Relaxed structures from a DFT study of N at the coincidence interface of Ir(111) with O-terminated α-quartz SiO2(0001)

They can include metastable forms and reference structures, such as a clean host or a free molecule. Learned potentials proposed many of the starting structures, and made any amorphous part.

A periodic cell (Ir78NO48Si20), relaxed in r2SCAN with the first 25 atoms held:
147
Lattice="9.5154 2.3545 0 -6.7967 7.0634 0 0.8996 0.0481 23.8872" pbc="T T T"
Ir -0.681 1.996 0.01
Ir 1.991 2.03 0.013
Ir 4.711 2.02 0.024
Ir 7.373 2.006 0.012
Ir -2.09 4.313 0.049
Ir -0.788 6.667 0.036
Ir 4.712 6.738 0.035
Ir 0.621 4.396 0.058
Si 3.661 5.939 20.969
Si 1.976 1.242 21.064
Si 6.921 3.018 21.11
Si -1.114 5.531 21.125
O 3.867 4.544 21.793
O -5.101 6.904 21.824
O 6.925 4.425 21.892
O 2.847 6.952 21.947
O -1.066 4.178 21.991
O 1.692 2.418 22.22
O -1.355 6.789 22.16
O 6.952 1.861 22.285
Ir 4.201 4.455 23.779
Ir -5.232 6.776 23.821
Ir 6.935 4.45 23.862
Ir -2.529 6.747 23.866
Ir 2.864 6.812 23.873
Ir 3.336 1.26 2.138
Ir 4.687 3.615 2.118
Ir 7.425 3.61 2.121
Ir -4.822 5.973 2.139
Ir 0.625 5.975 2.126
Ir 1.99 8.325 2.115
Ir 0.628 1.24 2.191
Ir -0.736 3.594 2.201
Ir 2.007 3.614 2.182
Ir -2.109 5.939 2.209
Ir 6.04 5.944 2.173
Ir 3.328 5.964 2.151
Ir -0.737 8.309 2.228
Ir 1.977 0.458 4.376
Ir -2.108 2.818 4.364
Ir 0.626 2.818 4.394
Ir 3.336 2.812 4.376
Ir 6.05 2.816 4.387
Ir 8.777 2.819 4.362
Ir -3.461 5.182 4.385
Ir -0.742 5.169 4.377
Ir 1.977 5.165 4.39
Ir 4.686 5.162 4.385
Ir -2.098 7.529 4.41
Ir 0.621 7.528 4.388
Ir 3.345 7.513 4.404
Ir -0.749 2.041 6.612
Ir 1.975 2.042 6.621
Ir 4.692 2.041 6.612
Ir 7.411 2.042 6.61
Ir -2.104 4.388 6.612
Ir 0.626 4.404 6.607
Ir 3.34 4.391 6.622
Ir 6.045 4.397 6.59
Ir -3.461 6.749 6.63
Ir -6.193 6.758 6.583
Ir -0.731 6.752 6.607
Ir 1.993 6.752 6.584
Ir 4.693 6.755 6.613
Ir 0.595 1.277 8.785
Ir -0.764 3.615 8.791
Ir 4.682 3.6 8.827
Ir 7.414 3.613 8.799
Ir -4.827 5.973 8.787
Ir -2.113 5.958 8.842
Ir 0.643 5.965 8.818
Ir 6.072 5.962 8.797
Ir 1.971 8.283 8.829
Ir 3.321 1.258 8.887
Ir 1.955 3.605 8.895
Ir 3.343 5.925 8.877
Ir -0.744 8.281 8.852
Ir 6.073 2.819 10.933
Ir 8.761 2.792 10.943
Ir 1.888 0.537 10.968
Ir 0.492 2.831 11.009
Ir 3.35 2.84 11.038
Ir -0.669 5.222 10.961
Ir 1.983 5.176 11.029
Ir 4.836 5.152 10.993
Ir -3.58 5.285 11.024
Ir 0.626 7.537 11.042
Ir 3.36 7.513 10.953
Ir -2.099 7.585 11.038
N -2.062 4.389 11.837
Ir 7.405 4.832 11.885
O 0.365 0.224 12.668
O 4.799 7.647 12.78
O 5.656 5.185 12.938
O -0.366 2.697 12.971
O 3.41 2.845 12.997
O 1.997 5.204 12.98
O 0.694 7.51 13.019
O -2.121 7.603 13.008
Si -0.049 1.31 13.818
Si 1.008 6.152 13.849
Si 5.394 6.561 13.848
Si 4.399 1.897 13.866
O 5.74 2.716 14.281
O -0.321 5.329 14.275
O -2.858 4.847 14.608
O 1.23 1.664 14.677
O 8.271 3.121 14.736
O 4.323 6.062 14.898
O 1.764 6.532 15.231
O 3.731 1.466 15.284
Si -1.457 5.116 15.39
Si 6.833 2.875 15.455
Si 2.243 1.222 15.832
Si 3.112 6.006 15.934
O -4.816 6.744 16.233
O -1.211 3.786 16.287
O 6.795 1.561 16.381
O 6.574 4.163 16.416
O -1.439 6.376 16.411
O 2.948 4.491 16.45
O 1.933 2.14 17.116
O 3.457 6.978 17.159
Si 7.397 5.253 17.296
Si -0.652 7.476 17.313
Si 3.989 8.44 17.534
Si 2.435 3.566 17.672
O 9.542 2.279 18.004
O 6.336 6.155 18.119
O 0.59 6.826 18.13
O -1.744 8.095 18.34
O -1.134 2.223 18.369
O 1.203 4.299 18.417
O 3.664 3.279 18.668
O -4.452 5.998 18.733
Si 9.17 3.392 19.104
Si 1.215 5.744 19.153
Si -3.551 4.801 19.341
Si 4.448 2.085 19.41
O 2.752 5.951 19.62
O 0.976 1.579 19.846
O -2.21 5.453 19.951
O 8.23 2.733 20.227
O 5.649 2.803 20.183
O 3.48 1.349 20.479
O 0.333 5.767 20.486
O 5.142 6.427 20.518

A periodic cell (Ir78NO48Si20), relaxed in r2SCAN with the first 25 atoms held:
147
Lattice="9.5154 2.3545 0 -6.7967 7.0634 0 0.8996 0.0481 23.8872" pbc="T T T"
Ir -0.681 1.996 0.01
Ir 1.991 2.03 0.013
Ir 4.711 2.02 0.024
Ir 7.373 2.006 0.012
Ir -2.09 4.313 0.049
Ir -0.788 6.667 0.036
Ir 4.712 6.738 0.035
Ir 0.621 4.396 0.058
Si 3.661 5.939 20.969
Si 1.976 1.242 21.064
Si 6.921 3.018 21.11
Si -1.114 5.531 21.125
O 3.867 4.544 21.793
O -5.101 6.904 21.824
O 6.925 4.425 21.892
O 2.847 6.952 21.947
O -1.066 4.178 21.991
O 1.692 2.418 22.22
O -1.355 6.789 22.16
O 6.952 1.861 22.285
Ir 4.201 4.455 23.779
Ir -5.232 6.776 23.821
Ir 6.935 4.45 23.862
Ir -2.529 6.747 23.866
Ir 2.864 6.812 23.873
Ir 3.333 1.257 2.139
Ir 4.685 3.612 2.12
Ir 7.417 3.611 2.119
Ir -4.82 5.971 2.139
Ir 0.622 5.969 2.124
Ir 1.984 8.322 2.118
Ir 0.622 1.236 2.194
Ir -0.74 3.591 2.205
Ir 1.999 3.609 2.183
Ir -2.112 5.933 2.21
Ir 6.036 5.942 2.177
Ir 3.323 5.96 2.154
Ir -0.742 8.304 2.228
Ir -2.114 2.808 4.366
Ir 0.615 2.805 4.407
Ir 3.326 2.804 4.375
Ir 6.045 2.806 4.39
Ir 8.767 2.81 4.371
Ir -3.471 5.176 4.391
Ir -0.752 5.159 4.386
Ir 1.975 5.164 4.384
Ir 4.681 5.156 4.391
Ir -4.834 7.513 4.374
Ir -2.106 7.521 4.409
Ir 0.614 7.516 4.38
Ir 3.327 7.509 4.4
Ir -0.755 2.029 6.627
Ir 1.972 2.028 6.625
Ir 4.682 2.034 6.612
Ir 7.4 2.024 6.616
Ir -2.114 4.374 6.622
Ir 0.602 4.38 6.614
Ir 3.322 4.383 6.612
Ir 6.033 4.385 6.595
Ir -6.195 6.734 6.601
Ir -3.465 6.738 6.63
Ir -0.749 6.74 6.6
Ir 1.956 6.725 6.608
Ir 4.68 6.739 6.615
Ir 0.603 1.272 8.797
Ir 4.656 3.59 8.815
Ir 7.402 3.585 8.791
Ir 0.602 5.941 8.836
Ir -4.848 5.975 8.769
Ir -2.128 5.964 8.838
Ir 6.03 5.959 8.795
Ir 1.95 8.276 8.845
Ir 3.316 1.247 8.891
Ir -0.789 3.584 8.852
Ir 1.947 3.593 8.886
Ir 3.306 5.919 8.868
Ir -0.758 8.275 8.85
Ir 1.897 0.535 10.985
Ir 5.996 2.77 10.963
Ir 8.826 2.755 10.977
Ir 0.525 2.87 11.036
Ir -0.82 5.184 10.967
Ir 1.964 5.16 11.027
Ir 4.688 5.185 10.999
Ir -3.516 5.268 10.965
Ir 0.608 7.479 11.04
Ir 3.368 7.504 10.972
Ir 3.34 2.826 11.056
Ir -2.195 2.944 11.094
Ir -2.108 7.54 11.081
N 7.371 3.533 11.989
O 0.455 0.276 12.7
O -4.649 5.356 12.716
O 5.846 5.339 12.787
O -0.104 2.822 12.944
O 3.377 2.826 13.015
O 1.982 5.186 12.966
O 0.734 7.52 13.006
O -2.108 7.617 13.048
Si 0.006 1.439 13.794
Si 1.014 6.152 13.838
Si 5.457 6.604 13.775
Si 4.396 1.917 13.895
O -0.353 5.373 14.216
O 5.71 2.776 14.292
O -2.861 4.923 14.608
O 8.267 3.25 14.659
O 1.225 1.669 14.778
O 4.344 6.046 14.768
O 1.785 6.484 15.22
O 3.75 1.477 15.314
Si 6.859 2.949 15.41
Si -1.453 5.173 15.375
Si 2.272 1.23 15.887
Si 3.177 5.981 15.864
O 6.853 1.623 16.338
O -1.206 3.849 16.28
O -4.754 6.748 16.279
O 6.586 4.215 16.395
O 3.042 4.469 16.406
O -1.382 6.437 16.386
O 3.518 6.959 17.09
O 1.994 2.151 17.177
Si -2.091 2.93 17.282
Si -0.619 7.558 17.283
Si 4.005 8.418 17.534
Si 2.48 3.61 17.658
O 9.55 2.25 18.002
O 6.368 6.156 18.142
O 0.599 6.919 18.149
O -1.089 2.223 18.32
O 1.232 4.383 18.333
O -1.74 8.178 18.286
O 3.67 3.354 18.712
O -4.474 5.968 18.764
Si 9.176 3.385 19.083
Si 1.22 5.795 19.129
Si 4.441 2.118 19.4
Si -3.548 4.79 19.359
O 2.753 5.994 19.619
O 0.965 1.575 19.855
O -2.223 5.471 19.968
O 8.213 2.745 20.201
O 5.637 2.799 20.209
O 3.47 1.352 20.451
O 0.326 5.75 20.459
O 5.154 6.406 20.536

A periodic cell (Ir78NO48Si20), relaxed in r2SCAN with the first 25 atoms held:
147
Lattice="9.5154 2.3545 0 -6.7967 7.0634 0 0.8996 0.0481 23.8872" pbc="T T T"
Ir -0.681 1.996 0.01
Ir 1.991 2.03 0.013
Ir 4.711 2.02 0.024
Ir 7.373 2.006 0.012
Ir -2.09 4.313 0.049
Ir -0.788 6.667 0.036
Ir 4.712 6.738 0.035
Ir 0.621 4.396 0.058
Si 3.661 5.939 20.969
Si 1.976 1.242 21.064
Si 6.921 3.018 21.11
Si -1.114 5.531 21.125
O 3.867 4.544 21.793
O -5.101 6.904 21.824
O 6.925 4.425 21.892
O 2.847 6.952 21.947
O -1.066 4.178 21.991
O 1.692 2.418 22.22
O -1.355 6.789 22.16
O 6.952 1.861 22.285
Ir 4.201 4.455 23.779
Ir -5.232 6.776 23.821
Ir 6.935 4.45 23.862
Ir -2.529 6.747 23.866
Ir 2.864 6.812 23.873
Ir 3.34 1.252 2.136
Ir 4.693 3.61 2.125
Ir 7.43 3.607 2.113
Ir -4.81 5.964 2.138
Ir 0.629 5.968 2.124
Ir 3.331 5.956 2.149
Ir 1.995 8.316 2.117
Ir 0.632 1.23 2.191
Ir -0.733 3.587 2.2
Ir 2.007 3.606 2.183
Ir -2.103 5.928 2.21
Ir 6.047 5.935 2.171
Ir -0.732 8.303 2.226
Ir -2.094 2.798 4.365
Ir 0.637 2.8 4.394
Ir 3.345 2.799 4.37
Ir 6.063 2.796 4.387
Ir 8.785 2.803 4.366
Ir 4.695 5.145 4.382
Ir -3.453 5.171 4.387
Ir -0.73 5.153 4.378
Ir 1.988 5.155 4.389
Ir -4.817 7.505 4.371
Ir -2.086 7.514 4.404
Ir 0.633 7.513 4.383
Ir 3.345 7.5 4.406
Ir -0.731 2.02 6.618
Ir 1.988 2.02 6.619
Ir 4.706 2.021 6.615
Ir 7.428 2.022 6.612
Ir -2.091 4.362 6.608
Ir 0.625 4.368 6.615
Ir 3.35 4.365 6.628
Ir 6.068 4.375 6.58
Ir -6.165 6.718 6.597
Ir -3.445 6.718 6.618
Ir -0.717 6.734 6.597
Ir 1.988 6.713 6.61
Ir 4.712 6.702 6.582
Ir 0.618 1.22 8.792
Ir 3.364 1.241 8.817
Ir -0.738 3.569 8.83
Ir 4.71 3.576 8.807
Ir 7.442 3.579 8.814
Ir -4.808 5.931 8.752
Ir -2.084 5.948 8.828
Ir 0.646 5.93 8.83
Ir 6.112 5.931 8.815
Ir -0.718 8.265 8.845
Ir 1.995 8.255 8.844
Ir 1.971 3.564 8.902
Ir 3.354 5.899 8.861
Ir 6.104 2.802 10.933
Ir -4.796 7.434 10.924
Ir 8.776 2.743 10.955
Ir -3.457 5.243 10.955
Ir -0.764 5.188 10.953
Ir 2.006 5.174 11.014
Ir 4.789 5.154 10.964
Ir -2.034 7.534 11.047
Ir 0.638 7.493 11.032
Ir 3.417 7.52 10.964
Ir 0.43 2.895 11.089
Ir 3.485 2.91 11.082
Ir -2.135 2.861 11.356
N 1.938 1.989 11.84
O 4.846 7.666 12.717
O 5.915 5.278 12.83
O 9.181 2.49 12.851
O -0.731 2.729 12.943
O 3.883 3.153 13.006
O 1.991 5.143 12.957
O 0.648 7.426 12.99
O -2.115 7.66 13.012
Si 1.036 6.107 13.844
Si 5.484 6.587 13.778
Si -0.313 1.391 13.855
Si 4.517 1.96 13.887
O -0.265 5.263 14.316
O 1.151 1.684 14.447
O 5.896 2.615 14.421
O -2.829 4.956 14.559
O 4.409 6.005 14.798
O 8.282 3.371 15.114
O 3.65 1.567 15.2
O 1.852 6.547 15.169
Si -1.451 5.142 15.398
Si 2.134 1.304 15.662
Si 6.834 2.929 15.675
Si 3.207 6.018 15.868
O -4.875 6.838 16.144
O -1.309 3.818 16.319
O 2.997 4.532 16.444
O -1.393 6.438 16.373
O 6.859 1.62 16.597
O 6.408 4.201 16.59
O 1.797 2.234 16.933
O 3.561 7.015 17.073
Si 7.342 5.284 17.364
Si -0.614 7.453 17.378
Si 4.007 8.501 17.469
Si 2.435 3.551 17.599
O 9.538 2.279 17.995
O 0.634 6.751 18.124
O 6.319 6.199 18.197
O -1.139 2.238 18.382
O 1.236 4.248 18.425
O -1.706 7.987 18.444
O 3.659 3.145 18.559
O -4.432 6.072 18.678
Si 9.168 3.394 19.095
Si 1.239 5.684 19.161
Si 4.46 2.048 19.417
Si -3.578 4.881 19.364
O 2.776 5.912 19.61
O 0.986 1.568 19.835
O -2.23 5.509 19.978
O 8.229 2.735 20.225
O 5.64 2.825 20.178
O 3.487 1.363 20.514
O 0.341 5.727 20.485
O 5.116 6.514 20.546

A periodic cell (Ir78NO48Si20), relaxed in r2SCAN with the first 25 atoms held:
147
Lattice="9.5154 2.3545 0 -6.7967 7.0634 0 0.8996 0.0481 23.8872" pbc="T T T"
Ir -0.681 1.996 0.01
Ir 1.991 2.03 0.013
Ir 4.711 2.02 0.024
Ir 7.373 2.006 0.012
Ir -2.09 4.313 0.049
Ir -0.788 6.667 0.036
Ir 4.712 6.738 0.035
Ir 0.621 4.396 0.058
Si 3.661 5.939 20.969
Si 1.976 1.242 21.064
Si 6.921 3.018 21.11
Si -1.114 5.531 21.125
O 3.867 4.544 21.793
O -5.101 6.904 21.824
O 6.925 4.425 21.892
O 2.847 6.952 21.947
O -1.066 4.178 21.991
O 1.692 2.418 22.22
O -1.355 6.789 22.16
O 6.952 1.861 22.285
Ir 4.201 4.455 23.779
Ir -5.232 6.776 23.821
Ir 6.935 4.45 23.862
Ir -2.529 6.747 23.866
Ir 2.864 6.812 23.873
Ir 3.336 1.251 2.137
Ir 4.687 3.607 2.12
Ir 7.426 3.604 2.119
Ir -4.818 5.966 2.136
Ir 0.625 5.971 2.132
Ir 1.991 8.319 2.115
Ir 0.629 1.229 2.188
Ir -0.735 3.585 2.196
Ir 1.998 3.605 2.187
Ir -2.108 5.93 2.211
Ir 6.043 5.935 2.172
Ir 3.329 5.955 2.152
Ir -0.738 8.304 2.228
Ir -2.11 2.801 4.366
Ir 0.624 2.799 4.392
Ir 3.339 2.799 4.37
Ir 6.055 2.803 4.392
Ir 8.773 2.8 4.374
Ir 4.689 5.146 4.387
Ir -3.462 5.163 4.384
Ir -0.744 5.153 4.377
Ir 1.98 5.153 4.393
Ir -4.823 7.502 4.372
Ir -2.095 7.515 4.408
Ir 0.621 7.51 4.381
Ir 3.339 7.496 4.404
Ir -0.744 2.01 6.601
Ir 1.972 2.017 6.612
Ir 4.685 2.018 6.621
Ir 7.405 2.03 6.633
Ir -2.107 4.352 6.61
Ir 0.612 4.369 6.607
Ir 3.338 4.367 6.619
Ir 6.047 4.366 6.61
Ir -6.19 6.727 6.588
Ir -3.462 6.722 6.613
Ir -0.736 6.734 6.606
Ir 1.978 6.72 6.605
Ir 4.693 6.721 6.613
Ir 0.587 1.237 8.788
Ir 3.328 1.237 8.844
Ir -0.776 3.583 8.785
Ir 4.686 3.573 8.839
Ir -2.111 5.949 8.821
Ir 0.623 5.941 8.816
Ir 6.07 5.944 8.809
Ir -4.824 5.951 8.761
Ir -0.726 8.271 8.824
Ir 1.986 8.262 8.831
Ir 1.942 3.587 8.86
Ir 7.389 3.594 8.909
Ir 3.341 5.903 8.867
Ir 1.92 0.496 10.935
Ir 8.797 2.734 10.95
Ir 6.049 2.716 11.024
Ir 0.532 2.822 10.993
Ir 3.267 2.827 10.991
Ir -0.716 5.141 10.966
Ir 1.982 5.15 11.015
Ir 4.775 5.141 10.979
Ir -3.501 5.211 11.013
Ir 0.685 7.486 11.005
Ir 3.399 7.495 10.965
Ir -2.12 7.591 11.081
Ir -2.117 2.718 11.333
N -2.021 5.924 12.097
O 5.319 1.575 12.761
O 9.497 2.522 12.805
O -0.648 2.723 12.836
O 5.879 5.248 12.835
O 4.778 7.629 12.759
O 3.172 2.975 12.948
O 2.026 5.196 12.96
O 0.705 7.435 12.967
Si -0.401 1.383 13.8
Si 5.482 6.563 13.791
Si 4.273 2.241 13.85
Si 1.07 6.139 13.86
O -0.214 5.303 14.389
O -2.791 4.898 14.545
O 0.861 1.709 14.723
O 7.824 3.346 14.665
O 3.479 1.201 14.811
O 5.207 3.139 14.798
O 4.463 6.032 14.886
O 1.898 6.595 15.17
Si -1.435 5.094 15.413
Si 2.085 1.199 15.634
Si 6.579 3.006 15.633
Si 3.22 6.036 15.897
O -4.935 6.752 16.151
O 6.681 1.536 16.294
O -1.27 3.734 16.284
O 3.026 4.524 16.401
O -1.47 6.337 16.453
O 6.539 4.111 16.8
O 2.076 2.156 16.93
O 3.497 6.993 17.157
Si -0.666 7.461 17.308
Si -2.109 2.958 17.431
Si 3.946 8.491 17.507
Si 2.493 3.566 17.582
O 9.495 2.347 17.966
O 0.613 6.832 18.09
O 6.361 6.288 18.159
O 1.244 4.295 18.311
O -1.728 8.085 18.359
O -1.075 2.365 18.506
O 3.666 3.259 18.637
O -4.497 6.088 18.719
Si 9.169 3.43 19.12
Si 1.225 5.717 19.099
Si 4.45 2.086 19.411
Si -3.59 4.911 19.366
O 2.744 5.926 19.62
O 1.006 1.57 19.829
O -2.267 5.552 20.009
O 8.234 2.739 20.227
O 5.65 2.815 20.18
O 0.306 5.708 20.413
O 3.486 1.366 20.493
O 5.117 6.483 20.517

A periodic cell (Ir78NO48Si20), relaxed in r2SCAN with the first 25 atoms held:
147
Lattice="9.5154 2.3545 0 -6.7967 7.0634 0 0.8996 0.0481 23.8872" pbc="T T T"
Ir -0.681 1.996 0.01
Ir 1.991 2.03 0.013
Ir 4.711 2.02 0.024
Ir 7.373 2.006 0.012
Ir -2.09 4.313 0.049
Ir -0.788 6.667 0.036
Ir 4.712 6.738 0.035
Ir 0.621 4.396 0.058
Si 3.661 5.939 20.969
Si 1.976 1.242 21.064
Si 6.921 3.018 21.11
Si -1.114 5.531 21.125
O 3.867 4.544 21.793
O -5.101 6.904 21.824
O 6.925 4.425 21.892
O 2.847 6.952 21.947
O -1.066 4.178 21.991
O 1.692 2.418 22.22
O -1.355 6.789 22.16
O 6.952 1.861 22.285
Ir 4.201 4.455 23.779
Ir -5.232 6.776 23.821
Ir 6.935 4.45 23.862
Ir -2.529 6.747 23.866
Ir 2.864 6.812 23.873
Ir 3.333 1.254 2.137
Ir 4.683 3.612 2.116
Ir 7.422 3.606 2.118
Ir -4.82 5.968 2.134
Ir 0.622 5.971 2.127
Ir 1.988 8.318 2.118
Ir 0.627 1.231 2.197
Ir -0.737 3.587 2.2
Ir 2.003 3.608 2.183
Ir -2.111 5.931 2.212
Ir 6.039 5.94 2.175
Ir 3.326 5.961 2.157
Ir -0.742 8.305 2.229
Ir -2.11 2.804 4.365
Ir 0.62 2.808 4.4
Ir 3.333 2.802 4.374
Ir 6.048 2.804 4.388
Ir 8.768 2.811 4.371
Ir 4.684 5.149 4.388
Ir -3.462 5.166 4.392
Ir -0.746 5.156 4.381
Ir 1.972 5.157 4.387
Ir -4.83 7.511 4.374
Ir -2.095 7.517 4.413
Ir 0.616 7.514 4.381
Ir 3.33 7.5 4.401
Ir -0.753 2.018 6.623
Ir 1.966 2.025 6.623
Ir 4.68 2.031 6.616
Ir 7.398 2.025 6.62
Ir -2.113 4.373 6.63
Ir 0.613 4.381 6.619
Ir 3.332 4.38 6.626
Ir 6.039 4.38 6.589
Ir -6.192 6.72 6.578
Ir -3.481 6.738 6.594
Ir -0.752 6.742 6.613
Ir 1.967 6.72 6.616
Ir 4.693 6.73 6.604
Ir 0.6 1.25 8.784
Ir -0.775 3.59 8.807
Ir 4.668 3.58 8.823
Ir 7.406 3.59 8.818
Ir 0.603 5.938 8.841
Ir 6.082 5.938 8.842
Ir -4.836 5.954 8.76
Ir -2.128 5.957 8.833
Ir 1.942 8.267 8.807
Ir 3.309 1.242 8.874
Ir 1.941 3.591 8.904
Ir 3.334 5.914 8.866
Ir -0.765 8.27 8.859
Ir 8.757 2.745 10.912
Ir 6.063 2.794 10.946
Ir 3.34 7.528 10.919
Ir 1.905 0.487 10.962
Ir 0.557 2.714 11.041
Ir 3.359 2.816 11.023
Ir -3.52 5.24 10.97
Ir -0.922 5.236 11.009
Ir 4.761 5.166 10.987
Ir 2.146 5.245 11.111
Ir -2.112 7.54 11.055
Ir 0.604 7.53 11.057
Ir -2.163 2.794 11.27
N 0.54 4.454 11.828
O 9.787 2.421 12.668
O -0.717 2.484 12.827
O 5.947 5.23 12.818
O -4.384 5.355 12.806
O 3.384 2.852 12.972
O 0.656 7.454 13.032
O -2.11 7.621 13.02
O 2.462 5.529 13.056
Si -0.198 1.216 13.744
Si 5.705 6.566 13.809
Si 4.364 1.912 13.861
Si 1.281 6.244 13.919
O 5.67 2.765 14.308
O 1.102 1.683 14.545
O -2.468 4.793 14.473
O 0.117 5.264 14.508
O 8.215 3.016 14.753
O 4.672 6.086 14.93
O 3.631 1.48 15.235
O 2.1 6.77 15.216
Si -1.189 5.067 15.429
Si 6.777 2.891 15.476
Si 2.117 1.286 15.729
Si 3.384 6.062 15.898
O -4.904 6.821 16.195
O 6.723 1.59 16.409
O -1.089 3.749 16.365
O 6.589 4.203 16.414
O 3.064 4.546 16.369
O -1.353 6.345 16.417
O 1.841 2.259 16.977
O 3.683 6.946 17.203
Si -2.082 2.9 17.321
Si -0.65 7.479 17.342
Si 4.039 8.471 17.535
Si 2.465 3.624 17.565
O 2.747 9.281 18.045
O 6.385 6.185 18.123
O 0.624 6.9 18.161
O 1.245 4.374 18.314
O -1.161 2.168 18.41
O -1.764 8.052 18.367
O 3.654 3.242 18.585
O -4.371 6.079 18.712
Si 9.172 3.35 19.125
Si 1.23 5.766 19.136
Si -3.541 4.832 19.328
Si 4.442 2.091 19.395
O 2.757 5.949 19.625
O 0.984 1.566 19.837
O -2.213 5.47 19.968
O 5.658 2.819 20.154
O 8.25 2.704 20.27
O 3.482 1.39 20.496
O 0.331 5.728 20.463
O 5.127 6.455 20.49

A periodic cell (Ir78NO48Si20), relaxed in r2SCAN with the first 25 atoms held:
147
Lattice="9.5154 2.3545 0 -6.7967 7.0634 0 0.8996 0.0481 23.8872" pbc="T T T"
Ir -0.681 1.996 0.01
Ir 1.991 2.03 0.013
Ir 4.711 2.02 0.024
Ir 7.373 2.006 0.012
Ir -2.09 4.313 0.049
Ir -0.788 6.667 0.036
Ir 4.712 6.738 0.035
Ir 0.621 4.396 0.058
Si 3.661 5.939 20.969
Si 1.976 1.242 21.064
Si 6.921 3.018 21.11
Si -1.114 5.531 21.125
O 3.867 4.544 21.793
O -5.101 6.904 21.824
O 6.925 4.425 21.892
O 2.847 6.952 21.947
O -1.066 4.178 21.991
O 1.692 2.418 22.22
O -1.355 6.789 22.16
O 6.952 1.861 22.285
Ir 4.201 4.455 23.779
Ir -5.232 6.776 23.821
Ir 6.935 4.45 23.862
Ir -2.529 6.747 23.866
Ir 2.864 6.812 23.873
Ir 3.333 1.251 2.136
Ir 4.682 3.609 2.114
Ir 7.419 3.606 2.119
Ir -4.821 5.967 2.136
Ir 0.62 5.967 2.125
Ir 1.987 8.315 2.118
Ir 0.622 1.23 2.191
Ir -0.74 3.587 2.199
Ir 1.998 3.604 2.185
Ir -2.113 5.927 2.206
Ir 6.037 5.937 2.172
Ir 3.322 5.955 2.151
Ir -0.745 8.302 2.227
Ir -2.117 2.799 4.366
Ir 0.615 2.798 4.395
Ir 3.328 2.794 4.367
Ir 6.044 2.798 4.385
Ir 8.768 2.802 4.366
Ir 4.682 5.148 4.379
Ir -3.469 5.169 4.387
Ir -0.75 5.155 4.378
Ir 1.972 5.154 4.388
Ir -4.835 7.502 4.371
Ir -2.108 7.513 4.407
Ir 0.612 7.514 4.383
Ir 3.33 7.498 4.4
Ir -0.755 2.016 6.612
Ir 1.965 2.016 6.615
Ir 4.678 2.018 6.612
Ir 7.395 2.02 6.619
Ir -2.111 4.361 6.611
Ir 0.606 4.371 6.603
Ir 3.326 4.373 6.6
Ir 6.04 4.375 6.59
Ir -6.196 6.722 6.595
Ir -3.471 6.724 6.632
Ir -0.753 6.73 6.595
Ir 1.957 6.719 6.607
Ir 4.689 6.723 6.607
Ir 0.589 1.235 8.774
Ir -0.787 3.574 8.808
Ir 4.661 3.567 8.769
Ir 7.392 3.584 8.822
Ir -4.855 5.933 8.776
Ir -2.136 5.932 8.838
Ir 0.583 5.933 8.823
Ir 3.279 5.903 8.825
Ir 6.067 5.927 8.827
Ir 1.926 8.269 8.813
Ir 3.307 1.219 8.88
Ir 1.951 3.574 8.87
Ir -0.791 8.264 8.86
Ir 8.752 2.745 10.94
Ir 4.688 5.215 10.931
Ir 3.312 7.473 10.937
Ir 1.883 0.458 10.962
Ir 0.538 2.805 10.962
Ir 6.132 2.767 10.982
Ir 1.917 5.146 10.994
Ir -3.529 5.195 10.996
Ir -0.819 5.161 10.953
Ir 3.217 2.75 11.118
Ir -2.133 7.482 11.058
Ir 0.576 7.483 11.056
Ir -2.13 2.912 11.441
N 4.804 3.645 11.969
O 0.334 0.188 12.681
O -0.46 2.669 12.776
O -4.385 5.242 12.816
O 1.852 5.063 12.931
O 0.668 7.424 13.029
O -2.099 7.559 13.011
O 2.944 2.447 13.074
O 6.552 5.375 13.23
Si -0.26 1.313 13.729
Si 4.124 1.718 13.928
Si 0.95 6.051 13.851
Si 5.669 6.54 13.943
O -0.411 5.289 14.316
O 7.934 3.087 14.422
O 5.329 2.658 14.484
O 4.401 5.854 14.664
O 0.826 1.725 14.816
O -2.962 5.008 15.017
O 3.4 1.116 15.238
O 1.835 6.362 15.168
Si 6.643 2.882 15.385
Si -1.443 5.123 15.554
Si 1.913 1.122 15.837
Si 3.221 5.767 15.753
O -5.302 6.671 16.172
O 2.996 4.243 16.255
O 6.525 4.205 16.327
O 6.835 1.606 16.365
O -1.165 3.767 16.4
O -1.299 6.386 16.533
O 3.586 6.647 17.049
O 1.878 2.037 17.161
Si 7.528 5.049 17.29
Si -0.557 7.546 17.365
Si 4.022 8.124 17.491
Si 2.432 3.494 17.581
O -0.907 1.709 17.958
O 0.694 6.935 18.187
O 1.243 4.36 18.262
O -4.119 5.673 18.318
O -1.666 8.153 18.373
O 2.927 8.809 18.438
O 6.664 5.731 18.472
O 3.637 3.264 18.627
Si 9.264 3.134 19.088
Si 1.246 5.74 19.119
Si -3.42 4.628 19.323
Si 4.447 2.115 19.413
O 2.767 5.901 19.626
O 0.965 1.53 19.841
O -2.22 5.473 19.978
O 8.198 2.743 20.213
O 5.609 2.851 20.228
O 0.327 5.695 20.437
O 3.473 1.354 20.465
O 5.115 6.484 20.5
